Relaxed structures: MgSe/MgSe0.6875Te0.3125 on MgSe0.875Te0.125(001)

Each layer is strained to the substrate's lattice, and an alloy is one quasirandom cell.

Bulk MgSe0.6875Te0.3125, strained in its (001) plane (16 Mg, 11 Se and 5 Te atoms), relaxed in r2SCAN+rVV10:
32
Lattice="8.4839 0 0 0 8.4839 0 0 0 12.4227" pbc="T T T"
Mg 0.139 0.089 0.8
Mg 4.122 0 0.91
Mg 8.48 4.137 0.885
Mg 4.24 4.244 1.003
Se 2.097 0.01 2.45
Te 6.399 0.006 2.431
Se 2.089 4.234 2.433
Se 6.388 4.236 2.437
Mg 2.122 2.12 3.912
Mg 2.115 6.367 3.909
Mg 6.362 2.23 4.032
Mg 6.367 6.254 4.032
Se 0.041 2.102 5.423
Se 4.2 2.121 5.429
Se 0.042 6.366 5.44
Se 4.199 6.384 5.447
Mg 0.139 4.223 6.845
Mg 0 0 6.926
Mg 4.123 4.239 6.874
Mg 4.215 0.03 6.956
Se 2.093 0.04 8.44
Se 6.368 0.035 8.413
Te 6.385 4.209 8.427
Se 2.114 4.203 8.452
Mg 2.119 6.36 9.841
Mg 2.009 2.125 9.999
Mg 6.363 6.478 9.96
Mg 6.476 2.007 10.078
Te 4.214 2.142 11.646
Te 0.038 6.342 11.637
Te 4.203 6.345 11.637
Se 0.03 2.127 11.658

A superlattice of the two layers (48 Mg, 42 Se and 6 Te atoms), relaxed in r2SCAN:
96
Lattice="8.4839 0 0 0 8.4839 0 0 0 36.1307" pbc="T T T"
Mg 0.021 4.244 0.739
Mg 4.22 4.251 0.717
Mg 0.002 8.48 0.689
Mg 4.238 8.471 0.669
Se 6.356 8.48 2.147
Se 2.127 4.245 2.208
Se 6.357 4.245 2.166
Se 2.126 8.48 2.158
Mg 2.124 2.108 3.644
Mg 6.359 2.116 3.627
Mg 6.361 6.367 3.634
Mg 2.123 6.375 3.65
Se 4.247 2.117 5.106
Se 8.479 2.117 5.099
Se 4.247 6.366 5.11
Se 8.479 6.366 5.105
Mg 4.244 0.001 6.578
Mg 8.482 0.001 6.575
Mg -0.001 4.24 6.57
Mg 4.243 4.241 6.574
Se 2.12 0.001 8.041
Se 6.364 0.001 8.041
Se 2.12 4.241 8.04
Se 6.364 4.242 8.041
Mg 2.121 2.12 9.512
Mg 6.364 2.119 9.509
Mg 2.121 6.364 9.511
Mg 6.364 6.365 9.508
Se 4.245 2.116 10.978
Se 8.482 2.115 10.978
Se 4.245 6.369 10.976
Se 8.482 6.369 10.978
Mg 4.253 4.243 12.436
Mg 8.474 4.242 12.436
Mg 4.245 0 12.458
Mg 8.482 0.001 12.459
Se 2.122 0.001 13.929
Se 6.364 0.001 13.937
Se 2.122 4.242 13.877
Se 6.364 4.243 13.919
Mg 2.128 2.149 15.367
Mg 6.357 2.129 15.402
Mg 2.121 6.336 15.371
Mg 6.364 6.357 15.405
Se 0.018 2.158 16.856
Se 4.226 2.157 16.86
Se 0.018 6.328 16.856
Se 4.226 6.327 16.854
Mg 0.1 0 18.259
Mg 4.143 8.481 18.263
Mg 0.003 4.242 18.39
Mg 4.241 4.246 18.394
Se 2.124 8.479 19.836
Se 2.124 4.249 19.877
Se 6.361 4.249 19.887
Te 6.363 8.478 19.872
Mg 2.125 2.104 21.327
Mg 2.13 6.383 21.348
Mg 6.359 2.224 21.472
Mg 6.353 6.261 21.494
Se 0.046 2.109 22.861
Se 4.195 2.112 22.872
Se 0.047 6.376 22.878
Se 4.195 6.378 22.917
Mg 0.125 4.236 24.299
Mg 4.119 4.224 24.335
Mg 0.009 0.006 24.378
Mg 4.229 0.029 24.416
Se 2.1 0.032 25.901
Se 6.38 0.036 25.883
Se 2.104 4.212 25.909
Te 6.38 4.209 25.904
Mg 2.114 6.358 27.326
Mg 2.014 2.129 27.446
Mg 6.363 6.486 27.446
Mg 6.477 2.001 27.567
Se 0.044 2.129 29.126
Te 4.206 2.131 29.123
Te 4.2 6.346 29.125
Te 0.037 6.352 29.128
Mg 0.143 0.108 30.713
Mg 0 4.132 30.787
Mg 4.105 8.483 30.832
Mg 4.242 4.234 30.906
Te 6.398 0.014 32.338
Se 2.089 4.221 32.339
Se 6.393 4.222 32.339
Se 2.087 0.017 32.397
Mg 2.094 6.342 33.832
Mg 2.115 2.139 33.87
Mg 6.384 6.252 33.924
Mg 6.368 2.227 33.959
Se 4.216 6.337 35.328
Se 0.023 2.145 35.387
Se 4.218 2.144 35.371
Se 0.023 6.337 35.375
